Relaxed crystal structures

RbMnP (I4/mmm), relaxed in r2SCAN+rVV10:
{"group": "I4/mmm", "cell": {"a": 4.111, "c": 22.764}, "sites": [["Mn", "4d", 0, 0.5, 0.25], ["P", "4e", 0, 0, 0.3081], ["Rb", "4e", 0, 0, 0.1153]]}

CsNaMn2P2 (P4/nmm), relaxed in r2SCAN+rVV10:
{"group": "P4/nmm", "origin": 2, "cell": {"a": 4.122, "c": 15.811}, "sites": [["Mn", "4f", 0.75, 0.25, 0.2124], ["P", "2c", 0.25, 0.25, 0.1261], ["P", "2c", 0.25, 0.25, 0.7029], ["Na", "2c", 0.25, 0.25, 0.9403], ["Cs", "2c", 0.25, 0.25, 0.4119]]}

CsLiMn2P2 (P4/nmm), relaxed in HSE06+D3:
{"group": "P4/nmm", "origin": 2, "cell": {"a": 4.153, "c": 14.474}, "sites": [["Mn", "4f", 0.75, 0.25, 0.1981], ["P", "2c", 0.25, 0.25, 0.1025], ["P", "2c", 0.25, 0.25, 0.7062], ["Li", "2a", 0.75, 0.25, 0], ["Cs", "2c", 0.25, 0.25, 0.4118]]}

Cs2BaMn4P4 (I4/mmm), relaxed in r2SCAN+rVV10:
{"group": "I4/mmm", "cell": {"a": 4.104, "c": 31.062}, "sites": [["Ba", "2a", 0, 0, 0], ["Mn", "8g", 0, 0.5, 0.1031], ["P", "4e", 0, 0, 0.4399], ["P", "4e", 0, 0, 0.1463], ["Cs", "4e", 0, 0, 0.2951]]}

Cs2Mn4BeP4 (P-4m2), relaxed in r2SCAN+rVV10:
{"group": "P-4m2", "cell": {"a": 3.965, "c": 17.667}, "sites": [["Be", "1a", 0, 0, 0], ["Mn", "2e", 0, 0, 0.1491], ["Mn", "2f", 0.5, 0.5, 0.1466], ["P", "2g", 0, 0.5, 0.0674], ["P", "2g", 0, 0.5, 0.7746], ["Cs", "2g", 0, 0.5, 0.3411]]}

RbNaLiMn3P3 (P4mm), relaxed in r2SCAN+rVV10:
{"group": "P4mm", "cell": {"a": 4.103, "c": 20.886}, "sites": [["Rb", "1a", 0, 0, 0.0577], ["P", "1b", 0.5, 0.5, 0.1333], ["Mn", "2c", 0.5, 0, 0.1988], ["P", "1a", 0, 0, 0.2636], ["Li", "2c", 0.5, 0, 0.3388], ["P", "1b", 0.5, 0.5, 0.414], ["Mn", "2c", 0.5, 0, 0.4787], ["P", "1a", 0, 0, 0.5445], ["Na", "1b", 0.5, 0.5, 0.595], ["Na", "1a", 0, 0, 0.6853], ["P", "1b", 0.5, 0.5, 0.7357], ["Mn", "2c", 0.5, 0, 0.8014], ["P", "1a", 0, 0, 0.8665], ["Rb", "1b", 0.5, 0.5, 0.9422]]}

Rb2SrMn4P4 (I4/mmm), relaxed in r2SCAN+rVV10:
{"group": "I4/mmm", "cell": {"a": 4.073, "c": 28.972}, "sites": [["Sr", "2a", 0, 0, 0], ["Mn", "8g", 0, 0.5, 0.1057], ["P", "4e", 0, 0, 0.4407], ["P", "4e", 0, 0, 0.1528], ["Rb", "4e", 0, 0, 0.2924]]}

Rb2CaMn4P4 (I4/mmm), relaxed in r2SCAN+rVV10:
{"group": "I4/mmm", "cell": {"a": 4.034, "c": 28.612}, "sites": [["Ca", "2a", 0, 0, 0], ["Mn", "8g", 0, 0.5, 0.102], ["P", "4e", 0, 0, 0.4447], ["P", "4e", 0, 0, 0.15], ["Rb", "4e", 0, 0, 0.2939]]}

Rb2SrMn4P4 (Amm2), relaxed in r2SCAN+rVV10:
{"group": "Amm2", "cell": {"a": 4.152, "b": 4.102, "c": 29.252}, "sites": [["Sr", "2a", 0, 0, 0], ["P", "2b", 0.5, 0, 0.4476], ["Mn", "2a", 0, 0, 0.4011], ["Mn", "2b", 0.5, 0, 0.9007], ["P", "2a", 0, 0, 0.8551], ["Rb", "2b", 0.5, 0, 0.2994], ["P", "2a", 0, 0, 0.5747], ["Mn", "2b", 0.5, 0, 0.618], ["Mn", "2a", 0, 0, 0.12], ["P", "2b", 0.5, 0, 0.1658], ["Rb", "2a", 0, 0, 0.7177]]}

Rb2SrMn4P4 (R-3m), relaxed in r2SCAN+rVV10:
{"group": "R-3m", "cell": {"a": 4.105, "c": 59.091}, "sites": [["Sr", "3a", 0, 0, 0], ["P", "6c", 0, 0, 0.3669], ["Mn", "6c", 0, 0, 0.2874], ["Mn", "6c", 0, 0, 0.4078], ["P", "6c", 0, 0, 0.2471], ["Rb", "6c", 0, 0, 0.1251]]}
